Relaxed structures: amorphous Al69Si31 oxynitride with 21% N

A learned potential made each cell by melting and quenching, and DFT then relaxed it at 0 K.

A cell of the glass, with its volume free (Al26N12O45Si12), relaxed in r2SCAN+rVV10:
95
Lattice="10.1182 0 0 0 10.1182 0 0 0 10.1182" pbc="T T T"
Al 4.653 1.907 0.3
O 9.937 9.142 0.31
O 7.232 3.343 0.419
O 1.848 4.76 0.5
O 5.761 0.561 0.643
Si 8.863 7.946 0.609
O 7.446 8.804 0.668
O 6.23 5.719 1.069
Al 0.912 3.519 1.195
O 4.593 3.211 1.381
Al 5.193 7.243 1.417
O 2.593 9.422 1.385
N 8.608 1.289 1.648
Si 8.28 2.99 1.702
N 9.428 4.242 1.693
O 9.263 7.06 1.885
Al 5.716 4.288 2.044
O 3.663 6.599 1.978
Al 6.827 10.066 2.014
O 1.656 2.784 2.523
O 5.816 8.466 2.546
Si 9.707 5.671 2.635
O 7.131 3.347 2.811
Si 2.247 9.774 2.902
O 1.199 5.933 2.961
Si 9.202 0.538 3.154
Si 2.589 6.766 3.165
O 8.036 9.426 3.281
N 0.619 10.041 3.266
N 3.225 0.875 3.613
O 6.265 0.942 3.659
Si 2.459 2.355 3.789
O 5.7 4.966 3.772
N 2.425 8.34 3.861
N 8.72 5.466 3.998
Al 7.335 4.376 4.21
Al 6.539 8.613 4.161
N 8.986 1.657 4.42
Al 4.755 0.625 4.516
O 3.48 3.407 4.489
O 3.444 6.276 4.535
Al 4.347 4.835 4.834
O 9.69 7.787 4.813
Al 0.833 8.904 4.782
Al 7.245 1.619 5.144
O 1.487 2.411 5.15
Si 8.629 6.683 5.153
O 7.128 7.327 5.217
N 4.986 9.056 5.168
Al 3.482 7.852 5.467
Si 0.082 1.675 5.59
O 7.413 3.455 5.701
O 5.375 1.664 5.936
O 0.656 0.155 6.049
O 1.581 4.986 5.984
O 7.617 0.257 6.223
O 1.641 7.962 6.322
Al 2.555 3.592 6.368
O 4.337 4.476 6.559
N 9.004 5.978 6.707
Al 0.824 6.3 6.748
O 9.806 2.636 6.842
Al 8.736 4.06 6.837
Al 5.523 8.748 6.882
N 4.342 7.36 7.103
O 3.124 1.916 7.202
Si 4.695 1.527 7.427
Al 1.002 9.203 7.555
Si 8.112 9.772 7.636
Al 4.885 5.699 7.669
O 9.4 8.708 7.676
Al 7.968 7.013 7.941
O 4.95 0.004 7.995
N 6.951 8.552 8.007
O 2.091 3.766 8.234
O 6.495 5.837 8.331
O 8.096 3.938 8.456
O 1.181 6.252 8.466
O 0.965 0.506 8.694
O 5.457 2.393 8.664
Al 1.801 2.107 8.772
Al 3.67 7.591 8.794
O 2.343 8.681 8.758
N 8.098 0.848 8.856
Al 7.284 2.456 8.956
Si 2.129 5.151 9.129
O 3.676 5.769 9.05
Al 6.163 9.342 9.543
O 8.503 6.688 9.64
O 3.091 1.364 9.817
Al 7.372 5.16 9.775
O 4.898 8.094 9.981
Al 2.164 9.924 9.956
Al 9.527 0.782 10.058
O 0.511 2.293 10.105

A cell of the glass, with its volume free (Al28N12O48Si12), relaxed in r2SCAN+rVV10:
100
Lattice="10.492 0 0 0 10.492 0 0 0 10.492" pbc="T T T"
N 2.607 8.075 0.01
Si 9.884 2.235 0.144
O 3.616 1.559 0.279
Si 2.051 0.982 0.364
Al 5.249 0.707 0.584
O 6.958 7.616 0.552
O 4.806 9.553 0.578
O 0.888 2.01 0.77
Al 4.376 3.134 0.814
O 9.274 8.799 0.811
O 6.902 4.599 1.146
Al 0.127 6.034 1.126
O 8.942 2.359 1.467
Si 8.162 7.906 1.535
O 2.057 10.373 1.497
N 5.736 2.069 1.72
Al 2.707 7.417 1.74
Al 7.352 3.072 1.821
O 8.941 6.398 1.751
O 0.706 4.557 1.872
O 3.772 6.11 2.035
O 3.227 3.544 2.063
O 0.966 7.115 2.349
Si 1.744 3.78 2.784
O 7.698 8.564 2.896
O 3.071 8.485 3.104
Al 2.572 10.121 3.1
Al 8.437 5.403 3.161
Al 4.085 4.954 3.256
O 1.053 2.442 3.426
Al 5.198 1.796 3.517
N 8.012 3.585 3.483
Al 9.451 2.35 3.678
Al 7.718 9.968 3.922
N 9.096 0.629 3.983
N 3.738 0.772 4.031
O 6.872 5.926 4.025
Si 0.483 6.98 3.997
O 6.245 0.447 4.094
O 2.497 4.501 4.107
N 9.871 5.746 4.248
N 5.038 3.542 4.349
O 5.32 8.362 4.361
O 1.368 10.464 4.386
O 10.169 8.349 4.534
Al 2.149 1.528 4.626
Al 3.372 7.64 4.632
Al 6.774 4.101 4.725
O 4.402 6.142 4.689
Si 5.885 6.946 4.875
O 1.8 6.97 4.909
Al 10.245 10.147 4.928
Al 4.989 10.007 5.044
O 9.947 3.171 5.322
Al 3.542 3.919 5.548
O 7.693 8.967 5.491
Al 9.513 4.991 5.862
O 3.576 8.889 5.922
N 2.198 2.651 6.072
Al 9.204 8.147 6.052
O 7.723 4.461 6.2
O 6.225 6.865 6.431
Si 0.566 3.023 6.473
N 9.688 9.816 6.743
O 5.726 10.27 6.67
O 9.016 6.571 6.782
Al 7.696 10.037 6.951
O 1.951 0.003 7.072
O 4.157 4.462 7.085
O 0.276 4.505 7.183
Al 7.413 5.888 7.179
Si 2.85 9.171 7.327
O 7.559 1.238 7.456
O 0.351 1.856 7.568
Al 2.238 1.733 7.865
O 2.083 7.881 7.907
Al 0.297 0.063 8.031
O 4.056 1.975 8.016
Al 5.142 0.574 8.084
Si 3.913 3.683 8.472
O 7.735 8.947 8.631
O 3.891 9.739 8.551
O 2.255 3.535 8.75
O 7.133 5.9 8.889
Si 7.686 1.604 9.002
Al 0.717 4.596 8.983
O 5.024 7.62 9.172
O 0.226 9.014 9.156
O 1.697 0.699 9.303
O 7.459 3.117 9.392
Al 6.722 7.597 9.365
Si 1.332 7.744 9.407
O 6.19 0.825 9.53
N 9.15 0.903 9.662
O 10.063 3.596 9.795
N 4.799 4.052 9.811
N 0.635 6.246 9.837
Al 9.094 9.501 9.766
Al 6.574 4.542 9.936
Si 4.088 8.648 9.94

A cell of the glass, with its volume free (Al27N13O47Si13), relaxed in r2SCAN+rVV10:
100
Lattice="10.5025 0 0 0 10.5025 0 0 0 10.5025" pbc="T T T"
N 9.792 1.236 0.085
O 4.389 3.887 0.442
Si 9.921 10.097 0.422
O 5.038 6.402 0.658
N 3.082 8.34 0.736
Al 3.743 2.337 0.755
Al 0.482 5.471 0.756
Si 7.33 8.325 0.842
O 9.233 5.466 0.976
N 8.405 9.561 1.018
O 1.974 2.169 1.192
O 6.827 4.748 1.317
Si 5.171 4.908 1.397
O 0.8 10.164 1.445
Al 7.197 0.468 1.503
Al 4.675 7.928 1.605
O 5.507 10.168 1.733
Si 2.071 9.046 1.818
O 4.364 1.941 2.344
Al 8.307 4.617 2.279
O 6.765 7.79 2.258
O 9.108 3.037 2.418
O 0.968 5.33 2.409
Al 1.598 1.016 2.466
Si 4.456 0.415 2.743
O 1.154 8.087 2.755
N 2.891 10.203 2.827
O 4.527 5.017 2.881
N 7.393 1.01 3.226
N 4.48 7.799 3.524
Si 8.156 2.433 3.577
O 9.016 5.592 3.637
O 0.788 1.549 3.831
Si 0.143 5.358 3.762
O 7.301 3.812 3.914
Al 6.313 7.84 3.991
O 4.907 0.039 4.286
Al 4.457 6.068 4.264
Si 0.776 8.259 4.32
O 9.801 8.797 4.559
Al 3.674 9.101 4.571
Al 6.665 0.203 4.681
O 0.392 4.061 4.654
O 6.223 6.205 4.696
O 0.706 6.577 4.756
O 9.046 2.201 5.029
Si 0.225 2.488 4.969
Al 7.648 5.196 5.047
N 2.034 8.668 5.318
N 7.014 8.971 5.334
Al 8.729 8.306 5.837
O 3.326 6.042 5.923
O 6.654 1.342 6.023
O 8.607 6.493 5.975
Al 1.605 6.685 6.348
O 4.328 8.861 6.295
O 0.714 2.284 6.434
Al 8.078 2.261 6.663
N 7.88 4.153 6.723
O 5.29 4.876 6.941
Al 5.958 8.902 6.961
Al 2.675 9.184 7.064
O 3.726 1.09 7.223
Al 9.301 5.334 7.15
O 0.561 5.358 7.195
Al 5.421 1.308 7.358
Si 3.917 5.533 7.44
N 9.337 8.587 7.542
Al 0.267 1.33 7.791
Si 6.506 4.212 7.81
N 1.238 10.28 7.752
N 1.667 7.741 7.883
N 8.95 1.5 8.042
O 6.616 7.635 8.013
O 6.135 2.692 8.134
O 2.877 4.564 8.13
O 5.917 10.268 8.147
Si 0.354 8.899 8.207
Al 2.745 0.739 8.627
O 4.156 6.734 8.601
Al 8.319 7.526 8.578
Al 1.351 5.022 8.799
O 9.009 5.905 8.759
O 3.472 9.377 8.839
O 1.512 1.965 8.992
O 6.508 5.199 9.13
Al 5.762 6.85 9.476
Al 2.68 7.668 9.519
Si 8.428 1.842 9.654
Al 4.956 10.058 9.671
O 8.346 3.439 9.799
O 0.006 8.967 9.867
O 3.97 1.029 10.053
O 0.6 4.089 10.123
O 1.527 6.315 10.077
Al 8.063 5.105 10.16
O 7.66 7.144 10.276
O 7.089 1.203 10.421
Al 0.705 2.39 10.469
O 5.813 8.621 10.454

A cell of the glass, with its volume free (Al29N13O48Si12), relaxed in r2SCAN+rVV10:
102
Lattice="10.379 0 0 0 10.379 0 0 0 10.379" pbc="T T T"
O 5.324 9.599 0.266
N 6.808 1.811 0.451
Al 0.543 6.154 0.456
Si 8.494 1.858 0.704
O 2.82 8.88 0.735
N 10.316 8.115 0.877
O 2.339 2.298 1.028
O 9.078 3.339 0.996
O 2.486 6.35 0.955
Si 5.84 3.049 1.058
O 7.764 6.397 1.447
Si 4.324 9.198 1.41
Al 1.35 8.906 1.847
O 8.815 0.911 2.043
Al 8.648 8.007 1.982
O 0.302 5.521 2.146
O 4.713 2.398 2.16
N 4.614 7.719 2.226
Al 2.97 1.478 2.348
N 6.507 3.929 2.387
Al 9.865 3.95 2.399
Si 3.205 6.744 2.4
O 1.339 0.129 2.492
N 7.158 8.937 2.537
O 4.009 10.343 2.594
Si 7.365 5.366 2.845
O 1.846 7.576 3.063
Al 10.272 0.841 3.212
O 0.311 2.604 3.169
Al 7.604 0.166 3.277
Si 6.025 7.908 3.285
Si 5.778 2.728 3.424
O 8.726 4.757 3.478
O 3.554 5.62 3.475
O 9.587 7.929 3.492
Al 0.321 6.572 3.58
N 6.657 6.462 3.928
N 6.236 1.188 4.031
O 2.976 2.2 3.994
Al 4.645 0.056 4.382
N 9.02 0.1 4.442
O 5.335 8.758 4.579
Al 1.314 2.672 4.689
O 1.419 4.607 4.706
O 5.382 3.36 4.876
O 0.811 0.954 4.994
Al 2.965 5.552 5.087
Al 9.235 8.741 5.146
O 3.198 9.617 5.222
O 10.164 6.265 5.275
Al 3.765 2.805 5.524
O 9.994 3.187 5.599
Al 9.453 1.387 5.73
Si 0.074 4.743 5.787
Al 7.009 6.666 5.797
Al 1.609 10.006 5.818
Al 4.17 8.174 5.939
Al 6.236 2.099 6.032
O 2.67 7.039 6.014
O 4.603 1.195 6.091
O 0.508 8.641 6.061
N 7.904 8.208 6.227
O 2.169 2.575 6.312
O 3.591 4.473 6.253
O 7.871 1.743 6.447
O 7.666 5.177 6.537
O 5.37 6.913 6.545
Al 1.103 7.121 7.049
N 0.716 5.075 7.345
O 9.946 0.851 7.404
Al 2.242 3.96 7.37
O 2.099 0.214 7.459
O 4.499 9.034 7.528
Al 3.914 0.33 7.609
N 5.959 3.186 7.608
Si 7.225 4.308 7.834
Al 7.831 8.879 7.908
Al 8.384 1.529 8.204
Al 5.335 7.517 8.232
O 8.65 3.467 8.303
O 7.168 0.133 8.434
Si 0.863 0.847 8.435
O 9.322 8.74 8.705
O 1.116 2.397 8.782
Si 4.772 2.99 8.828
O 3.253 3.727 8.762
Al 10.035 4.508 8.87
N 1.334 7.516 8.913
N 4.486 1.331 8.98
O 6.922 7.76 9.002
O 6.857 5.177 9.124
O 4.275 6.809 9.306
Si 0.226 8.65 9.591
O 0.896 10.161 9.647
Al 5.976 0.54 9.732
O 9.393 5.95 9.735
O 9.162 1.276 9.764
Al 7.697 6.403 9.943
Al 2.852 7.404 9.913
Al 2.063 3.202 10.05
O 0.975 4.564 10.085
O 5.053 3.756 10.265

A cell of the glass, with its volume free (Al27N13O47Si13), relaxed in r2SCAN+rVV10:
100
Lattice="10.3224 0 0 0 10.3224 0 0 0 10.3224" pbc="T T T"
N 0.533 10.307 0.04
N 8.555 1.829 0.087
Al 2.433 0.067 0.158
Si 7.472 3.121 0.587
Si 9.412 0.56 0.754
Al 5.375 1.229 0.785
O 8.55 9.432 0.947
O 3.55 1.262 1.074
Al 7.992 6.051 1.181
N 6.028 2.793 1.302
Al 4.655 3.97 1.264
O 8.318 4.338 1.262
O 5.397 5.513 1.34
O 0.881 3.877 1.469
Al 0.698 5.723 1.565
O 9.635 6.785 1.598
N 4.543 7.98 1.603
O 6.153 0.011 1.724
O 2.336 9.647 1.927
O 9.936 1.148 2.236
Si 5.591 6.792 2.327
N 7.221 7.251 2.287
Al 8.775 8.26 2.391
O 3.621 3.399 2.559
Si 3.261 1.843 2.657
Al 0.324 2.773 2.711
Al 1.034 0.065 2.812
Al 3.803 9.141 2.933
O 1.435 6.115 3.126
Si 6.464 10.18 3.282
N 1.716 1.768 3.444
N 0.049 8.99 3.442
N 4.093 0.64 3.528
O 7.954 9.588 3.467
O 5.146 6.479 3.875
O 5.57 8.984 3.995
O 10.101 3.694 4.091
Al 1.222 7.696 4.055
O 6.493 1.164 4.319
O 2.736 8.657 4.431
Al 0.731 5.163 4.583
Al 9.238 9.874 4.579
Si 4.955 1.188 4.845
Al 6.135 7.509 4.878
O 4.287 2.664 5.207
N 7.772 6.669 5.243
Al 2.034 2.427 5.264
O 6.481 4.079 5.301
N 0.29 6.776 5.316
O 9.066 1.038 5.417
O 2.123 4.339 5.368
Al 9.381 2.725 5.862
Si 7.555 5.139 5.866
Al 3.113 9.696 5.879
Si 9.194 7.294 5.99
O 4.767 0.145 6.095
O 2.286 0.873 6.122
Si 5.137 3.745 6.148
O 8.984 8.946 6.072
O 8.887 4.362 6.2
O 0.666 2.604 6.422
N 4.395 5.162 6.637
O 5.81 7.864 6.682
Si 2.75 4.794 6.884
Al 8.721 0.217 7.16
O 3.492 8.779 7.307
O 5.452 2.803 7.449
O 6.917 0.258 7.509
O 2.837 3.231 7.541
O 6.946 5.508 7.496
Al 5.467 9.47 7.479
O 8.579 2.103 7.599
Al 5.306 6.401 7.609
O 9.22 6.811 7.604
O 0.253 0.234 7.713
N 2.014 6.028 7.685
Al 1.467 1.685 7.758
Al 6.789 1.949 8.308
Al 2.691 7.653 8.399
Si 8.174 5.888 8.566
Al 0.48 6.195 8.61
Al 3.975 2.424 8.759
O 0.885 8.059 8.76
O 8.784 9.33 8.751
O 2.727 1.097 8.936
O 9.44 4.87 8.884
Al 9.245 3.025 9.039
Si 0.102 9.486 8.951
O 0.718 2.849 9.131
O 4.39 6.899 9.078
O 7.32 3.52 9.267
O 5.37 1.366 9.353
O 5.837 8.949 9.443
N 7.654 6.786 9.826
O 3.16 8.858 9.836
Al 7.597 8.613 9.919
O 3.523 3.661 10.098
Al 1.728 3.91 10.159
O 1.279 5.69 10.207
Si 4.569 8.116 10.254

A cell of the glass, with its volume free (Al28N12O48Si12), relaxed in r2SCAN+rVV10:
100
Lattice="10.5058 0 0 0 10.5058 0 0 0 10.5058" pbc="T T T"
O 3.35 4.78 0.114
O 9.113 4.93 0.186
O 5.917 5.745 0.217
Al 2.923 0.256 0.302
Si 8.718 8.971 0.372
Si 1.935 4.286 0.683
Al 8.649 3.331 0.949
Al 5.369 8.826 0.87
O 10.152 1.899 0.996
O 3.497 7.092 1.222
N 1.098 5.665 1.367
O 3.894 9.766 1.395
O 1.638 0.321 1.579
N 2.135 2.99 1.795
O 7.111 3.891 1.751
Al 9.807 5.552 1.827
Al 6.532 5.81 1.906
O 8.929 9.112 1.948
Si 0.945 1.813 1.954
O 8.201 6.414 2.086
Si 2.215 6.682 2.071
O 5.905 7.699 2.181
O 9.607 3.876 2.495
O 1.62 8.13 2.621
Al 2.626 9.718 2.703
Al 3.559 2.698 2.892
O 5.324 2.378 3.019
Al 8.65 7.841 3.092
Si 6.475 3.579 3.233
O 5.693 10.024 3.261
N 5.745 5.105 3.5
O 2.794 5.896 3.481
O 10.097 6.73 3.522
O 3.306 1.023 3.563
O 0.522 1.673 3.565
Si 5.959 8.484 3.644
O 7.739 2.941 4.129
Al 9.845 3.095 4.108
Al 5.092 0.89 4.23
Al 0.733 8.339 4.299
O 3.209 3.47 4.39
Al 4.446 5.984 4.42
N 7.381 8.106 4.402
O 4.617 7.803 4.46
O 9.687 9.15 4.478
N 2.115 9.564 4.541
Al 1.843 0.906 4.689
N 0.642 4.435 4.704
Si 2.295 4.731 4.705
Si 10.305 5.863 4.941
Al 3.614 8.986 5.44
Si 8.305 9.126 5.399
O 5.858 1.817 5.549
O 7.603 0.055 5.606
Al 7.645 1.858 5.637
O 4.707 10.261 5.626
O 9.402 2.284 5.734
O 8.901 5.482 5.651
N 0.649 7.094 5.784
N 3.23 5.621 5.906
O 1.579 1.527 6.214
Al 5.915 0.397 6.843
O 8.665 8.524 6.859
Al 0.184 2.072 6.993
Al 2.088 7.07 6.99
O 3.292 8.385 7.061
Al 8.895 4.654 7.171
Al 10.004 7.557 7.217
O 7.278 1.604 7.522
O 10.35 3.705 7.585
Al 3.422 4.812 7.592
O 6.013 9.265 7.722
O 3.337 3.128 7.915
O 0.796 8.349 8.025
O 4.518 0.664 8.119
N 7.484 4.301 8.196
O 1.949 5.734 8.165
O 9.735 6.02 8.195
O 0.091 1.001 8.424
Al 3.989 9.363 8.432
O 4.606 5.705 8.497
Al 0.589 4.8 8.731
Si 7.183 2.693 8.758
O 7.165 6.919 8.783
Si 4.181 2.133 8.854
Al 0.699 9.84 8.889
Al 6.212 5.324 8.972
Si 6.388 8.399 9.06
O 5.6 2.879 9.171
O 2.414 9.901 9.37
Al 8.64 6.24 9.633
N 4.771 8.178 9.69
Al 9.602 1.266 9.918
N 8.15 2.257 10.033
O 0.998 3.74 9.987
O 9.82 10.004 10.111
O 3.541 1.732 10.267
Al 4.205 6.309 10.291
O 9.372 7.602 10.325
N 7.073 9.16 10.433
